Relaxed crystal structures

C5H7ON3S·3H2O (P-1), relaxed in r2SCAN+rVV10:
{"group": "P-1", "cell": {"a": 6.592, "b": 6.662, "c": 11.487, "alpha": 76.13, "beta": 82.68, "gamma": 69.33}, "sites": [["C", "2i", 0.1397, 0.2563, 0.4059], ["C", "2i", 0.2377, -0.0036, 0.5906], ["C", "2i", 0.2377, 0.082, 0.3483], ["C", "2i", 0.3297, 0.871, 0.4166], ["C", "2i", 0.3393, 0.6804, 0.7957], ["H", "2i", 0.0718, 0.3328, 0.5745], ["H", "2i", 0.0883, 0.5331, 0.2131], ["H", "2i", 0.107, 0.2995, 0.9561], ["H", "2i", 0.2131, 0.6663, 0.1146], ["H", "2i", 0.1951, 0.364, 0.0575], ["H", "2i", 0.2469, 0.5962, 0.766], ["H", "2i", 0.2377, 0.1102, 0.2517], ["H", "2i", 0.3081, 0.973, 0.0743], ["H", "2i", 0.3319, 0.6512, 0.8935], ["H", "2i", 0.4198, 0.7311, 0.2715], ["H", "2i", 0.491, 0.5454, 0.4077], ["H", "2i", 0.5079, 0.6264, 0.7627], ["H", "2i", 0.5244, 0.7806, 0.0633], ["O", "2i", 0.0463, 0.4548, 0.3561], ["O", "2i", 0.1172, 0.5772, 0.125], ["O", "2i", 0.2282, 0.2486, 0.0105], ["O", "2i", 0.3776, 0.8139, 0.1026], ["N", "2i", 0.1452, 0.2044, 0.5298], ["N", "2i", 0.3306, 0.828, 0.5395], ["N", "2i", 0.4217, 0.7013, 0.3626], ["S", "2i", 0.2205, 0.9718, 0.7461]]}
